Relaxed structures: β-Al0.25In0.25Ga1.5O3/β-Al0.5In0.5GaO3 on β-Al0.25In0.25Ga1.5O3(−201)

Each layer is strained to the substrate's lattice, and an alloy is one ordered cell. In a superlattice, the layers' middles were held while the interfaces relaxed.

A superlattice of the two layers (Al9Ga30In9O72), relaxed in r2SCAN:
120
Lattice="14.9272 0 0 0 3.07 0 5.94 0 28.489" pbc="T T T"
Al 2.195 1.535 0.009
O 13.306 0 0.911
O 11.068 1.535 0.999
O 3.111 0 1.058
O 0.829 1.535 1.247
O 5.733 1.535 1.174
O 8.249 0 1.303
Ga 14.91 0 1.808
Ga 7.397 1.535 1.851
Ga 3.345 0 2.916
Ga 11.138 1.535 2.853
O 10.245 0 3.347
O 2.519 1.535 3.522
O 5.013 0 3.72
O 15.118 0 3.686
O 7.442 1.535 3.687
O 12.747 1.535 3.697
In 8.575 0 4.712
Ga 13.406 0 4.701
Al 1.107 1.535 4.707
Ga 5.679 1.535 4.722
O 1.746 0 5.679
O 14.391 1.535 5.684
O 6.649 0 5.778
O 9.34 1.535 5.879
O 11.91 0 5.96
O 4.23 1.535 5.978
Ga 3.383 0 6.539
Ga 11.034 1.535 6.5
Ga 14.584 1.535 7.539
Ga 6.82 0 7.642
O 13.738 0 8.101
O 5.986 1.535 8.226
O 3.656 0 8.406
O 8.485 0 8.438
O 10.947 1.535 8.356
O 16.21 1.535 8.387
In 12.047 0 9.433
Ga 16.864 0 9.402
Al 4.587 1.535 9.428
Ga 9.162 1.535 9.417
O 5.225 0 10.397
O 2.938 1.535 10.399
O 10.127 0 10.496
O 12.822 1.535 10.591
O 15.387 0 10.672
O 7.702 1.535 10.692
Ga 14.513 1.535 11.222
Ga 6.864 0 11.269
Ga 3.121 1.535 12.255
Ga 10.309 0 12.371
O 17.208 0 12.822
O 9.462 1.535 12.935
O 7.12 0 13.138
O 4.736 1.535 13.122
O 14.439 1.535 13.075
O 11.978 0 13.166
Ga 5.392 0 14.128
In 15.532 0 14.151
Al 8.074 1.535 14.159
Ga 12.657 1.535 14.156
O 8.728 0 15.1
O 6.387 1.535 15.119
O 13.631 0 15.228
O 16.271 1.535 15.346
O 3.911 0 15.44
O 11.197 1.535 15.407
Ga 10.37 0 15.99
Ga 17.954 1.535 15.999
Ga 6.496 1.535 16.967
Ga 13.885 0 17.099
O 5.685 0 17.594
O 8.168 1.535 17.671
O 13.048 1.535 17.661
O 10.746 0 17.843
O 17.827 1.535 17.863
O 15.497 0 18.007
In 4.009 0 18.925
In 8.851 0 18.903
Al 11.682 1.535 18.884
Al 16.128 1.535 18.941
O 12.308 0 19.838
O 10.009 1.535 19.93
O 17.048 0 20.003
O 4.699 1.535 20.143
O 14.749 1.535 20.17
O 7.213 0 20.284
Ga 13.924 0 20.754
Ga 6.354 1.535 20.847
Ga 10.004 1.535 21.775
Ga 17.362 0 21.868
O 9.145 0 22.338
O 11.659 1.535 22.479
O 16.536 1.535 22.452
O 14.238 0 22.619
O 6.349 1.535 22.692
O 18.978 0 22.784
In 7.492 0 23.7
In 12.349 0 23.697
Al 15.159 1.535 23.66
Al 19.603 1.535 23.739
O 15.785 0 24.617
O 13.492 1.535 24.712
O 5.598 0 24.78
O 8.17 1.535 24.926
O 18.233 1.535 24.952
O 10.689 0 25.063
Ga 17.399 0 25.521
Ga 9.829 1.535 25.618
Ga 5.903 0 26.635
Ga 13.497 1.535 26.558
O 12.627 0 27.107
O 20.015 1.535 27.233
O 15.157 1.535 27.255
O 17.727 0 27.383
O 9.81 1.535 27.465
O 7.511 0 27.555
Al 18.631 1.535 28.424
In 10.961 0 28.472
In 15.854 0 28.476
